Relaxed point defects in MoTeSe (Pnnm)

Each is one defect in a periodic cell, named by the atoms that it adds and removes. Nearby atoms may have rearranged, and its site needn't be the most stable one. Unless it was free, the lattice is the bulk crystal's, which may come from another functional.

One interstitial Mo atom (Mo25Se24Te24, charge +2, atomic moments summing to 3.6 μB), relaxed in r2SCAN+rVV10:
73
Lattice="11.8023 0 0 5.9011 0 -10.258 0 13.8078 0" pbc="T T T"
Te 16.003 1.529 -10.255
Te 10.085 1.563 -10.256
Mo 8.089 3.441 -10.254
Mo 14.042 3.389 -10.255
Se 10.117 4.943 -10.256
Se 15.979 5.008 -10.256
Se 7.124 1.833 -8.561
Se 16.474 11.974 -8.566
Se 13.05 1.806 -8.532
Mo 5.16 3.421 -8.542
Mo 11.098 3.399 -8.51
Te 7.118 5.313 -8.537
Te 13.12 5.26 -8.493
Te 10.474 8.548 -8.498
Te 16.482 8.496 -8.543
Mo 6.638 10.387 -8.549
Mo 12.5 10.407 -8.517
Se 10.549 12.002 -8.537
Mo 8.123 3.413 -6.854
Mo 15.473 10.393 -6.861
Te 4.206 1.52 -6.83
Te 10.089 1.526 -6.835
Mo 14.045 3.382 -6.798
Se 4.19 4.997 -6.813
Se 10.09 5.002 -6.832
Se 7.611 8.812 -6.819
Se 13.507 8.804 -6.837
Mo 9.555 10.431 -6.804
Te 7.592 12.289 -6.84
Te 13.508 12.283 -6.844
Se 7.135 1.808 -5.155
Te 4.65 8.523 -5.155
Se 4.659 11.997 -5.158
Se 13.038 1.811 -5.102
Mo 5.179 3.406 -5.121
Mo 11.077 3.405 -5.129
Te 7.148 5.286 -5.149
Te 13.048 5.284 -5.105
Te 10.55 8.522 -5.111
Mo 6.62 10.403 -5.131
Mo 12.519 10.402 -5.139
Se 10.563 12 -5.104
Mo 8.143 3.377 -3.456
Mo 3.653 10.425 -3.461
Te 4.189 1.525 -3.416
Te 10.108 1.519 -3.419
Mo 2.224 3.415 -3.398
Se 4.191 5.004 -3.424
Se 10.087 4.996 -3.441
Se 7.607 8.806 -3.428
Se 13.507 8.811 -3.446
Mo 9.575 10.395 -3.406
Te 7.607 12.282 -3.424
Te 13.492 12.287 -3.43
Te 7.224 5.26 -1.762
Te 4.577 8.547 -1.766
Se 1.224 1.834 -1.694
Se 7.149 1.805 -1.723
Mo 5.197 3.401 -1.743
Mo 11.06 3.421 -1.71
Te 1.216 5.312 -1.716
Te 10.578 8.495 -1.724
Mo 6.599 10.408 -1.75
Mo 12.538 10.387 -1.718
Se 4.647 12.001 -1.728
Se 10.574 11.975 -1.699
Mo 5.898 6.904 -0.001
Se 1.718 8.8 -0.004
Se 7.581 8.865 -0.004
Mo 3.655 10.419 -0.005
Mo 9.609 10.367 -0.006
Te 7.613 12.245 -0.004
Te 1.695 12.279 -0.004

One interstitial Mo atom (Mo25Se24Te24, charge +3, atomic moments summing to 2.7 μB), relaxed in r2SCAN+rVV10:
73
Lattice="11.8023 0 0 5.9011 0 -10.258 0 13.8078 0" pbc="T T T"
Te 15.998 1.527 -10.253
Te 10.069 1.554 -10.25
Se 10.104 4.949 -10.251
Se 15.969 5.012 -10.254
Mo 8.081 3.442 -10.25
Mo 14.036 3.387 -10.247
Se 7.112 1.839 -8.552
Mo 6.651 10.381 -8.552
Se 16.485 11.967 -8.564
Se 13.04 1.81 -8.524
Mo 5.147 3.427 -8.541
Mo 11.082 3.398 -8.508
Te 7.107 5.317 -8.537
Te 13.088 5.267 -8.51
Te 16.491 8.493 -8.548
Te 10.513 8.554 -8.528
Mo 12.523 10.412 -8.524
Se 10.557 11.994 -8.536
Mo 15.485 10.383 -6.859
Te 4.187 1.538 -6.823
Te 10.074 1.531 -6.827
Mo 8.112 3.425 -6.848
Mo 14.026 3.406 -6.799
Se 4.181 5.006 -6.811
Se 10.078 5.012 -6.835
Se 7.613 8.797 -6.821
Se 13.52 8.797 -6.847
Mo 9.568 10.399 -6.813
Te 7.609 12.271 -6.837
Te 13.523 12.278 -6.842
Te 4.66 8.505 -5.161
Se 4.671 11.985 -5.154
Se 7.128 1.826 -5.141
Se 13.027 1.823 -5.106
Mo 5.167 3.42 -5.113
Mo 11.069 3.421 -5.131
Te 7.136 5.304 -5.149
Te 13.038 5.302 -5.098
Te 10.562 8.504 -5.111
Mo 6.628 10.386 -5.128
Mo 12.53 10.387 -5.147
Se 10.57 11.981 -5.118
Mo 3.672 10.402 -3.461
Te 4.175 1.528 -3.417
Te 10.089 1.538 -3.422
Mo 2.213 3.424 -3.4
Mo 8.13 3.409 -3.447
Se 4.178 5.011 -3.413
Se 10.084 5.011 -3.439
Se 7.619 8.795 -3.424
Se 13.517 8.802 -3.449
Mo 9.586 10.382 -3.412
Te 7.625 12.276 -3.432
Te 13.51 12.27 -3.437
Te 4.609 8.541 -1.75
Mo 6.616 10.41 -1.752
Se 1.212 1.841 -1.696
Se 7.141 1.814 -1.724
Mo 5.174 3.396 -1.736
Mo 11.047 3.427 -1.708
Te 1.207 5.315 -1.711
Te 7.185 5.254 -1.732
Te 10.592 8.49 -1.723
Mo 12.551 10.381 -1.719
Se 4.657 11.998 -1.736
Se 10.585 11.968 -1.707
Mo 5.898 6.904 -0.001
Se 1.729 8.795 -0.005
Se 7.593 8.858 -0.009
Mo 3.662 10.421 -0.013
Mo 9.617 10.366 -0.01
Te 1.699 12.281 -0.007
Te 7.628 12.252 -0.01

One interstitial Mo atom (Mo25Se24Te24, charge +1, atomic moments summing to 2.7 μB), relaxed in r2SCAN+rVV10:
73
Lattice="11.8023 0 0 5.9011 0 -10.258 0 13.8078 0" pbc="T T T"
Te 16.029 1.511 -10.254
Mo 8.086 3.441 -10.255
Se 10.114 4.942 -10.256
Se 15.967 5.004 -10.256
Se 7.124 1.839 -8.554
Mo 6.638 10.387 -8.557
Se 16.474 11.969 -8.558
Se 13.037 1.793 -8.53
Mo 5.158 3.422 -8.546
Mo 11.081 3.389 -8.511
Te 13.107 5.246 -8.545
Te 7.117 5.315 -8.537
Te 16.485 8.493 -8.545
Te 10.48 8.557 -8.547
Mo 12.513 10.416 -8.52
Se 10.562 12.017 -8.532
Mo 15.479 10.384 -6.855
Te 4.193 1.532 -6.83
Te 10.076 1.527 -6.827
Mo 8.118 3.422 -6.845
Mo 14.023 3.39 -6.804
Se 4.177 4.997 -6.821
Se 10.09 5.008 -6.837
Se 7.625 8.815 -6.825
Se 13.507 8.799 -6.844
Mo 9.578 10.429 -6.805
Te 7.602 12.279 -6.84
Te 13.52 12.279 -6.836
Se 7.122 1.811 -5.156
Se 4.668 11.991 -5.156
Se 13.03 1.817 -5.104
Mo 5.172 3.413 -5.122
Mo 11.072 3.411 -5.129
Te 7.139 5.295 -5.137
Te 13.039 5.294 -5.116
Te 4.659 8.513 -5.144
Te 10.558 8.512 -5.123
Mo 6.626 10.396 -5.131
Mo 12.526 10.394 -5.138
Se 10.575 11.997 -5.103
Mo 8.12 3.379 -3.454
Mo 3.675 10.418 -3.456
Te 4.178 1.528 -3.424
Te 10.097 1.529 -3.419
Mo 2.219 3.424 -3.405
Se 4.191 5.009 -3.416
Se 10.073 4.993 -3.434
Se 7.607 8.8 -3.423
Se 13.521 8.811 -3.439
Mo 9.579 10.386 -3.415
Te 7.621 12.281 -3.433
Te 13.505 12.275 -3.43
Se 1.223 1.839 -1.702
Se 7.136 1.79 -1.728
Mo 5.184 3.392 -1.74
Mo 11.059 3.421 -1.703
Te 1.213 5.314 -1.715
Te 7.217 5.25 -1.713
Te 10.58 8.493 -1.724
Te 4.59 8.562 -1.714
Mo 6.617 10.419 -1.749
Mo 12.539 10.385 -1.714
Se 4.66 12.014 -1.73
Se 10.574 11.968 -1.706
Te 4.17 1.554 0.001
Mo 8.156 3.347 0
Mo 5.898 6.904 -0.001
Se 1.73 8.804 -0.004
Se 7.584 8.866 -0.004
Mo 9.612 10.367 -0.005
Mo 3.64 10.461 -0.002
Te 1.668 12.298 -0.006
Te 7.625 12.254 -0.003

Se in place of one Mo atom (Mo23Se25Te24, charge +2), relaxed in r2SCAN+rVV10:
72
Lattice="11.8023 0 0 5.9011 0 -10.258 0 13.8078 0" pbc="T T T"
Te 10.245 1.433 -10.189
Te 15.91 1.612 -10.215
Mo 13.916 3.452 -10.231
Se 15.857 5.061 -10.24
Se 10.108 5.018 -10.146
Te 10.674 8.476 -8.553
Mo 6.75 10.341 -8.556
Mo 12.655 10.337 -8.554
Se 10.698 11.936 -8.555
Se 16.592 11.934 -8.557
Se 13.008 1.818 -8.514
Se 7.048 2.145 -8.544
Mo 11.087 3.426 -8.473
Te 12.984 5.347 -8.501
Te 16.59 8.463 -8.545
Mo 4.977 3.539 -8.443
Te 6.929 5.393 -8.4
Te 7.715 12.233 -6.852
Te 4.096 1.563 -6.788
Te 9.927 1.571 -6.84
Mo 13.914 3.436 -6.792
Se 9.955 5.029 -6.849
Se 7.745 8.761 -6.849
Se 13.644 8.753 -6.842
Mo 15.605 10.348 -6.846
Mo 9.697 10.361 -6.847
Te 13.628 12.217 -6.845
Mo 7.964 3.461 -6.711
Se 4.003 5.098 -6.746
Se 12.878 1.831 -5.154
Se 6.983 1.856 -5.069
Mo 5.051 3.48 -5.099
Mo 10.926 3.461 -5.13
Te 6.976 5.422 -5.114
Te 12.894 5.351 -5.111
Te 4.773 8.477 -5.131
Te 10.672 8.478 -5.14
Mo 6.751 10.341 -5.141
Mo 12.648 10.339 -5.139
Se 4.791 11.936 -5.136
Se 10.691 11.94 -5.132
Te 9.901 1.555 -3.462
Mo 2.047 3.424 -3.47
Se 9.911 5.078 -3.468
Te 4.062 1.547 -3.41
Mo 7.987 3.469 -3.415
Se 4.034 5.037 -3.383
Se 7.74 8.755 -3.425
Se 13.643 8.755 -3.425
Mo 9.7 10.349 -3.424
Mo 3.799 10.351 -3.427
Te 7.721 12.213 -3.426
Te 13.626 12.215 -3.428
Se 12.689 1.752 -1.894
Mo 10.83 3.472 -1.776
Se 7.069 1.849 -1.704
Mo 5.126 3.434 -1.707
Te 7.02 5.354 -1.692
Te 12.799 5.355 -1.741
Te 4.77 8.472 -1.713
Te 10.679 8.468 -1.725
Mo 6.75 10.335 -1.715
Mo 12.656 10.339 -1.716
Se 4.793 11.934 -1.717
Se 10.692 11.934 -1.711
Se 2.538 3.306 -0.769
Se 7.742 8.748 -0.004
Se 1.841 8.754 -0.003
Mo 9.703 10.337 -0.005
Mo 3.796 10.356 -0.008
Te 1.819 12.228 -0.006
Te 7.734 12.211 -0.007

Se in place of one Mo atom (Mo23Se25Te24, charge -2), relaxed in r2SCAN+rVV10:
72
Lattice="11.8023 0 0 5.9011 0 -10.258 0 13.8078 0" pbc="T T T"
Te 10.063 1.553 -10.254
Te 15.918 1.592 -10.255
Se 10.028 5.032 -10.252
Se 13.646 8.762 -10.257
Mo 13.928 3.445 -10.244
Mo 11.041 3.464 -8.553
Te 12.967 5.343 -8.554
Te 10.676 8.461 -8.553
Te 16.576 8.479 -8.552
Mo 12.646 10.347 -8.554
Se 10.691 11.949 -8.553
Se 12.955 1.846 -8.548
Mo 5.04 3.466 -8.469
Mo 6.754 10.348 -8.549
Se 16.598 11.951 -8.548
Te 7.036 5.368 -8.404
Se 6.996 1.816 -8.315
Te 9.971 1.614 -6.879
Se 9.96 5.024 -6.872
Te 4.076 1.576 -6.803
Mo 13.91 3.454 -6.837
Se 4.06 5.06 -6.797
Se 7.744 8.757 -6.839
Se 13.646 8.762 -6.842
Mo 9.703 10.357 -6.846
Mo 15.606 10.361 -6.839
Te 7.729 12.231 -6.838
Te 13.625 12.226 -6.842
Mo 7.964 3.45 -6.67
Se 12.887 1.831 -5.201
Te 12.9 5.364 -5.182
Mo 5.059 3.46 -5.097
Mo 10.949 3.463 -5.149
Te 4.776 8.469 -5.136
Te 10.674 8.474 -5.132
Mo 6.75 10.346 -5.131
Mo 12.655 10.345 -5.129
Se 4.794 11.948 -5.125
Se 10.696 11.949 -5.131
Se 6.987 1.821 -5.036
Te 6.999 5.375 -5.048
Mo 2.086 3.446 -3.56
Te 9.947 1.583 -3.455
Se 9.94 5.067 -3.453
Te 4.073 1.604 -3.375
Mo 7.997 3.457 -3.389
Se 4.058 5.028 -3.386
Se 7.743 8.761 -3.418
Se 13.647 8.759 -3.419
Mo 3.808 10.351 -3.421
Mo 9.704 10.36 -3.42
Te 7.724 12.226 -3.417
Te 13.636 12.226 -3.423
Se 12.853 1.748 -1.964
Te 1.1 5.434 -1.896
Mo 10.94 3.465 -1.797
Se 7.043 1.842 -1.687
Mo 5.124 3.46 -1.711
Te 7.049 5.345 -1.677
Te 4.775 8.461 -1.707
Te 10.676 8.48 -1.71
Mo 6.745 10.346 -1.708
Mo 12.654 10.349 -1.712
Se 4.787 11.948 -1.707
Se 10.697 11.954 -1.711
Se 1.268 3.475 -0.07
Se 9.991 5.043 -0.001
Se 1.84 8.756 -0.001
Mo 3.803 10.353 -0.001
Mo 9.701 10.366 -0.004
Te 1.831 12.236 0
Te 7.72 12.235 -0.003

Se in place of one Mo atom (Mo23Se25Te24, charge +1, atomic moments summing to 0.7 μB), relaxed in r2SCAN+rVV10:
72
Lattice="11.8023 0 0 5.9011 0 -10.258 0 13.8078 0" pbc="T T T"
Te 10.234 1.44 -10.18
Te 15.904 1.597 -10.217
Mo 13.915 3.447 -10.232
Se 15.852 5.049 -10.236
Se 10.095 5.024 -10.142
Se 7.051 2.148 -8.58
Te 10.676 8.478 -8.553
Te 16.581 8.471 -8.552
Mo 6.751 10.343 -8.556
Mo 12.655 10.341 -8.555
Se 10.697 11.941 -8.555
Se 16.593 11.94 -8.555
Se 13.004 1.826 -8.503
Mo 11.076 3.43 -8.484
Mo 4.987 3.506 -8.459
Te 12.987 5.341 -8.505
Te 6.944 5.391 -8.414
Te 7.715 12.233 -6.851
Te 4.092 1.565 -6.788
Te 9.935 1.577 -6.837
Mo 13.921 3.443 -6.787
Se 9.96 5.029 -6.843
Se 4.022 5.095 -6.761
Se 7.745 8.759 -6.847
Se 13.644 8.754 -6.843
Mo 9.698 10.362 -6.846
Mo 15.603 10.352 -6.846
Te 13.629 12.22 -6.845
Mo 7.969 3.47 -6.734
Se 12.882 1.83 -5.154
Se 6.981 1.861 -5.085
Mo 5.045 3.474 -5.099
Mo 10.928 3.454 -5.129
Te 12.899 5.346 -5.118
Te 6.98 5.397 -5.096
Te 4.773 8.477 -5.134
Te 10.672 8.479 -5.14
Mo 6.751 10.342 -5.14
Mo 12.652 10.341 -5.136
Se 4.792 11.94 -5.135
Se 10.693 11.944 -5.133
Te 9.897 1.561 -3.46
Mo 2.038 3.427 -3.468
Se 9.91 5.072 -3.462
Te 4.061 1.558 -3.399
Mo 7.976 3.467 -3.411
Se 4.035 5.034 -3.377
Se 7.742 8.754 -3.425
Se 13.643 8.752 -3.423
Mo 3.8 10.351 -3.427
Mo 9.701 10.353 -3.426
Te 7.721 12.215 -3.426
Te 13.628 12.217 -3.428
Se 12.693 1.749 -1.889
Mo 10.831 3.458 -1.766
Se 7.062 1.847 -1.703
Mo 5.127 3.435 -1.688
Te 12.787 5.34 -1.735
Te 7.025 5.35 -1.68
Te 4.771 8.473 -1.712
Te 10.678 8.472 -1.722
Mo 6.75 10.337 -1.714
Mo 12.654 10.343 -1.715
Se 4.793 11.937 -1.717
Se 10.693 11.941 -1.714
Se 2.532 3.309 -0.774
Se 7.744 8.75 -0.003
Se 1.842 8.753 -0.004
Mo 9.703 10.348 -0.007
Mo 3.798 10.357 -0.007
Te 1.821 12.229 -0.005
Te 7.73 12.217 -0.008

Se in place of one Mo atom (Mo23Se25Te24, charge -1, atomic moments summing to 0.8 μB), relaxed in r2SCAN+rVV10:
72
Lattice="11.8023 0 0 5.9011 0 -10.258 0 13.8078 0" pbc="T T T"
Te 10.086 1.547 -10.252
Te 15.916 1.589 -10.256
Se 10.013 4.985 -10.256
Mo 13.932 3.444 -10.249
Se 12.966 1.843 -8.552
Mo 11.05 3.462 -8.563
Te 12.977 5.348 -8.558
Te 10.677 8.465 -8.554
Te 16.575 8.482 -8.552
Mo 12.649 10.347 -8.553
Se 10.692 11.948 -8.552
Mo 5.032 3.468 -8.469
Mo 6.753 10.349 -8.549
Se 16.597 11.951 -8.548
Te 7.01 5.395 -8.386
Se 6.977 1.801 -8.321
Te 9.969 1.611 -6.882
Se 9.956 5.026 -6.876
Te 4.074 1.574 -6.804
Mo 13.914 3.456 -6.844
Se 4.056 5.061 -6.793
Se 7.744 8.758 -6.839
Se 13.646 8.762 -6.842
Mo 9.704 10.355 -6.845
Mo 15.605 10.361 -6.839
Te 7.729 12.227 -6.838
Te 13.626 12.226 -6.842
Mo 7.96 3.452 -6.689
Se 12.885 1.838 -5.209
Mo 10.942 3.463 -5.15
Te 12.899 5.359 -5.194
Mo 5.05 3.458 -5.094
Te 4.775 8.475 -5.132
Te 10.675 8.479 -5.132
Mo 6.751 10.345 -5.13
Mo 12.654 10.346 -5.131
Se 4.795 11.946 -5.125
Se 10.695 11.948 -5.133
Se 6.989 1.831 -5.042
Te 6.998 5.368 -5.047
Mo 2.078 3.444 -3.556
Te 9.956 1.573 -3.456
Se 9.944 5.071 -3.455
Te 4.074 1.597 -3.374
Mo 8.016 3.454 -3.391
Se 4.058 5.025 -3.378
Se 7.745 8.761 -3.417
Se 13.646 8.759 -3.418
Mo 3.805 10.353 -3.418
Mo 9.704 10.361 -3.421
Te 7.724 12.226 -3.419
Te 13.633 12.226 -3.424
Se 12.863 1.775 -1.947
Te 1.099 5.421 -1.896
Mo 10.933 3.465 -1.795
Se 7.058 1.841 -1.694
Mo 5.13 3.453 -1.693
Te 7.06 5.345 -1.685
Te 4.776 8.465 -1.706
Te 10.676 8.483 -1.71
Mo 6.747 10.347 -1.709
Mo 12.654 10.351 -1.712
Se 4.79 11.947 -1.708
Se 10.696 11.953 -1.711
Se 1.248 3.501 -0.034
Se 9.986 5.049 -0.002
Se 1.841 8.758 -0.001
Se 7.745 8.762 0
Mo 3.804 10.355 -0.002
Mo 9.701 10.366 -0.003
Te 1.83 12.234 0
Te 7.721 12.234 -0.002

Te in place of one Mo atom (Mo23Se24Te25, charge -2), relaxed in r2SCAN+rVV10:
72
Lattice="11.8023 0 0 5.9011 0 -10.258 0 13.8078 0" pbc="T T T"
Mo 13.932 3.445 -10.253
Te 10.151 1.538 -10.227
Te 15.936 1.607 -10.247
Se 15.916 5.017 -10.248
Se 10.103 5.064 -10.219
Te 10.686 8.469 -8.551
Te 16.586 8.476 -8.555
Mo 12.66 10.347 -8.556
Se 10.701 11.943 -8.552
Se 12.988 1.837 -8.537
Mo 11.077 3.457 -8.492
Te 12.995 5.342 -8.538
Mo 6.764 10.346 -8.548
Se 16.61 11.952 -8.546
Se 6.953 1.839 -8.386
Mo 4.983 3.455 -8.449
Te 6.975 5.341 -8.429
Te 9.958 1.593 -6.863
Se 9.94 5.033 -6.857
Te 4.084 1.548 -6.779
Mo 13.947 3.446 -6.833
Se 4.059 5.085 -6.784
Se 7.756 8.752 -6.844
Se 13.656 8.759 -6.844
Mo 9.71 10.357 -6.842
Mo 15.615 10.358 -6.841
Te 7.736 12.233 -6.841
Te 13.637 12.226 -6.843
Mo 7.975 3.444 -6.704
Se 12.89 1.856 -5.184
Mo 10.925 3.455 -5.16
Te 12.902 5.327 -5.181
Se 6.973 1.838 -5.059
Mo 5.035 3.463 -5.099
Te 6.992 5.352 -5.082
Te 4.789 8.467 -5.137
Te 10.685 8.47 -5.134
Mo 6.763 10.342 -5.137
Mo 12.663 10.342 -5.134
Se 4.806 11.944 -5.128
Se 10.706 11.948 -5.131
Te 9.914 1.583 -3.464
Mo 2.025 3.445 -3.475
Se 9.917 5.056 -3.467
Te 4.042 1.615 -3.355
Mo 7.969 3.454 -3.383
Se 4.028 5.023 -3.363
Se 7.755 8.759 -3.421
Se 13.658 8.758 -3.423
Mo 3.82 10.349 -3.425
Mo 9.713 10.359 -3.422
Te 7.732 12.223 -3.423
Te 13.649 12.218 -3.429
Se 12.724 1.606 -2.008
Te 12.763 5.546 -1.952
Mo 10.913 3.455 -1.796
Se 7.054 1.829 -1.684
Mo 5.163 3.464 -1.71
Te 7.068 5.361 -1.678
Te 4.787 8.464 -1.711
Te 10.677 8.484 -1.708
Mo 6.76 10.344 -1.709
Mo 12.662 10.347 -1.715
Se 4.8 11.942 -1.712
Se 10.706 11.954 -1.714
Te 1.958 3.405 -0.363
Se 1.848 8.755 -0.002
Se 7.757 8.758 0
Mo 3.81 10.352 -0.004
Mo 9.708 10.371 -0.001
Te 1.837 12.233 -0.002
Te 7.731 12.236 -0.005

Te in place of one Mo atom (Mo23Se24Te25, charge -1, atomic moments summing to 0.9 μB), relaxed in r2SCAN+rVV10:
72
Lattice="11.8023 0 0 5.9011 0 -10.258 0 13.8078 0" pbc="T T T"
Te 15.93 1.594 -10.255
Mo 13.936 3.443 -10.253
Se 13.657 8.76 -10.256
Te 10.17 1.526 -10.237
Se 10.123 5.059 -10.222
Te 16.585 8.48 -8.553
Mo 12.661 10.348 -8.554
Se 10.702 11.944 -8.551
Se 13.009 1.83 -8.533
Mo 4.97 3.454 -8.469
Mo 11.116 3.46 -8.532
Te 13.023 5.35 -8.532
Te 10.688 8.472 -8.55
Mo 6.762 10.347 -8.548
Se 16.608 11.953 -8.546
Se 6.942 1.842 -8.375
Te 6.962 5.336 -8.423
Te 9.939 1.61 -6.889
Se 9.924 5.014 -6.887
Te 4.082 1.545 -6.779
Mo 13.943 3.442 -6.815
Se 4.061 5.08 -6.784
Se 7.754 8.753 -6.841
Se 13.656 8.76 -6.842
Mo 9.709 10.358 -6.843
Mo 15.615 10.36 -6.84
Te 7.735 12.231 -6.84
Te 13.637 12.226 -6.842
Mo 7.92 3.443 -6.699
Se 12.88 1.85 -5.179
Mo 10.923 3.459 -5.165
Te 12.897 5.333 -5.175
Mo 5.034 3.46 -5.094
Te 6.985 5.357 -5.054
Te 4.787 8.472 -5.135
Te 10.683 8.476 -5.133
Mo 6.762 10.344 -5.135
Mo 12.661 10.345 -5.134
Se 4.806 11.946 -5.128
Se 10.704 11.95 -5.134
Se 6.969 1.839 -5.035
Te 9.925 1.575 -3.468
Mo 2.035 3.441 -3.48
Se 9.927 5.06 -3.468
Te 4.041 1.597 -3.365
Mo 7.986 3.454 -3.372
Se 4.026 5.028 -3.371
Se 7.755 8.76 -3.42
Se 13.656 8.761 -3.422
Mo 3.817 10.352 -3.424
Mo 9.712 10.362 -3.424
Te 7.732 12.223 -3.422
Te 13.647 12.218 -3.428
Se 12.733 1.62 -1.996
Te 12.772 5.533 -1.945
Mo 10.907 3.453 -1.79
Se 7.058 1.826 -1.685
Mo 5.157 3.456 -1.729
Te 7.064 5.362 -1.673
Te 4.785 8.469 -1.71
Te 10.676 8.489 -1.709
Mo 6.76 10.345 -1.709
Mo 12.662 10.348 -1.713
Se 4.801 11.943 -1.711
Se 10.705 11.953 -1.713
Te 1.979 3.411 -0.354
Se 10.009 5.026 0.001
Se 1.848 8.756 0
Mo 3.81 10.354 -0.002
Mo 9.709 10.37 0
Te 1.837 12.232 -0.001
Te 7.731 12.233 -0.003

Te in place of one Mo atom (Mo23Se24Te25, charge +1, atomic moments summing to 0.9 μB), relaxed in r2SCAN+rVV10:
72
Lattice="11.8023 0 0 5.9011 0 -10.258 0 13.8078 0" pbc="T T T"
Mo 13.946 3.448 -10.248
Te 7.498 3.48 -10.248
Se 12.998 1.825 -8.555
Mo 11.105 3.455 -8.554
Te 12.997 5.376 -8.569
Te 10.668 8.469 -8.554
Te 16.564 8.486 -8.554
Mo 6.742 10.348 -8.552
Mo 12.641 10.344 -8.553
Se 10.683 11.942 -8.55
Mo 4.986 3.472 -8.485
Se 16.586 11.948 -8.549
Te 6.94 5.43 -8.295
Se 6.911 1.781 -8.239
Te 9.949 1.61 -6.89
Mo 13.908 3.46 -6.854
Se 9.941 5.016 -6.887
Te 4.065 1.569 -6.792
Se 4.052 5.069 -6.786
Se 7.733 8.76 -6.839
Se 13.636 8.76 -6.842
Mo 9.694 10.353 -6.846
Mo 15.595 10.357 -6.84
Te 7.718 12.219 -6.837
Te 13.618 12.22 -6.844
Mo 7.94 3.457 -6.656
Se 12.871 1.829 -5.25
Mo 10.949 3.466 -5.163
Te 12.883 5.383 -5.245
Mo 5.059 3.463 -5.085
Te 4.763 8.475 -5.129
Te 10.664 8.48 -5.134
Mo 6.74 10.341 -5.129
Mo 12.641 10.344 -5.135
Se 4.783 11.943 -5.125
Se 10.683 11.946 -5.136
Se 6.99 1.834 -5.012
Te 6.999 5.383 -5.012
Mo 13.842 3.455 -3.607
Te 9.969 1.564 -3.458
Se 9.958 5.073 -3.459
Te 4.056 1.607 -3.371
Mo 8.029 3.456 -3.38
Se 4.044 5.01 -3.369
Se 7.735 8.76 -3.417
Se 13.632 8.759 -3.421
Mo 3.793 10.35 -3.42
Mo 9.693 10.36 -3.423
Te 7.714 12.221 -3.42
Te 13.619 12.22 -3.428
Se 12.853 1.797 -2.014
Te 12.875 5.429 -1.954
Mo 10.907 3.468 -1.767
Se 7.096 1.827 -1.693
Mo 5.195 3.454 -1.699
Te 7.097 5.369 -1.677
Te 4.768 8.468 -1.707
Te 10.666 8.485 -1.712
Mo 6.739 10.344 -1.709
Mo 12.644 10.348 -1.712
Se 4.781 11.941 -1.711
Se 10.686 11.949 -1.712
Te 4.246 1.547 -0.002
Te 10.022 1.575 0
Se 4.162 4.972 -0.009
Se 9.997 5.066 -0.004
Se 1.831 8.756 -0.001
Se 7.736 8.761 -0.001
Mo 3.793 10.354 -0.002
Mo 9.691 10.363 -0.005
Te 1.82 12.232 -0.002
Te 7.713 12.227 -0.004

Mo in place of one Se atom (Mo25Se23Te24, charge +2), relaxed in r2SCAN+rVV10:
72
Lattice="11.8023 0 0 5.9011 0 -10.258 0 13.8078 0" pbc="T T T"
Se 13.611 8.739 -10.238
Se 7.694 8.767 -10.237
Mo 15.565 10.34 -10.24
Mo 9.65 10.361 -10.239
Te 7.674 12.226 -10.239
Te 13.586 12.205 -10.242
Mo 10.901 3.495 -8.66
Se 12.96 1.93 -8.607
Mo 5.136 3.519 -8.584
Te 7.183 5.381 -8.575
Te 12.91 5.395 -8.604
Se 7.08 1.906 -8.547
Te 10.612 8.462 -8.55
Te 16.545 8.466 -8.528
Mo 6.708 10.343 -8.525
Mo 12.609 10.322 -8.536
Se 10.652 11.927 -8.523
Se 16.547 11.934 -8.526
Te 4.12 1.635 -6.883
Mo 13.927 3.506 -6.88
Se 4.115 5.092 -6.876
Se 10 5.064 -6.859
Te 9.993 1.596 -6.838
Mo 8.045 3.479 -6.813
Se 7.695 8.748 -6.818
Se 13.604 8.743 -6.823
Mo 9.653 10.338 -6.821
Mo 15.561 10.34 -6.822
Te 7.686 12.216 -6.81
Te 13.586 12.21 -6.83
Se 12.943 1.89 -5.2
Mo 5.11 3.498 -5.155
Te 12.963 5.391 -5.172
Se 7.048 1.897 -5.107
Mo 11.007 3.499 -5.149
Te 7.065 5.396 -5.142
Te 4.734 8.46 -5.111
Te 10.634 8.463 -5.112
Mo 6.708 10.328 -5.105
Mo 12.607 10.333 -5.12
Se 4.746 11.924 -5.105
Se 10.647 11.93 -5.112
Te 4.092 1.589 -3.472
Mo 2.14 3.472 -3.498
Se 4.087 5.062 -3.458
Te 10.014 1.643 -3.416
Mo 8.021 3.514 -3.42
Se 10.014 5.09 -3.426
Se 7.704 8.74 -3.398
Se 13.59 8.748 -3.404
Mo 3.75 10.333 -3.401
Mo 9.661 10.34 -3.401
Te 7.685 12.205 -3.393
Te 13.587 12.214 -3.411
Se 1.179 1.904 -1.759
Se 7.06 1.932 -1.706
Mo 5 3.496 -1.655
Mo 11.036 3.52 -1.712
Te 1.294 5.375 -1.731
Te 7.008 5.399 -1.693
Te 4.708 8.457 -1.666
Te 10.644 8.465 -1.692
Mo 6.708 10.318 -1.686
Mo 12.608 10.343 -1.695
Se 4.751 11.922 -1.698
Se 10.647 11.934 -1.692
Te 4.132 1.456 -0.027
Te 10.058 1.639 -0.02
Mo 2.289 3.459 -0.023
Mo 8.076 3.521 -0.022
Se 10.042 5.118 -0.019
Mo 4.134 5.169 -0.041
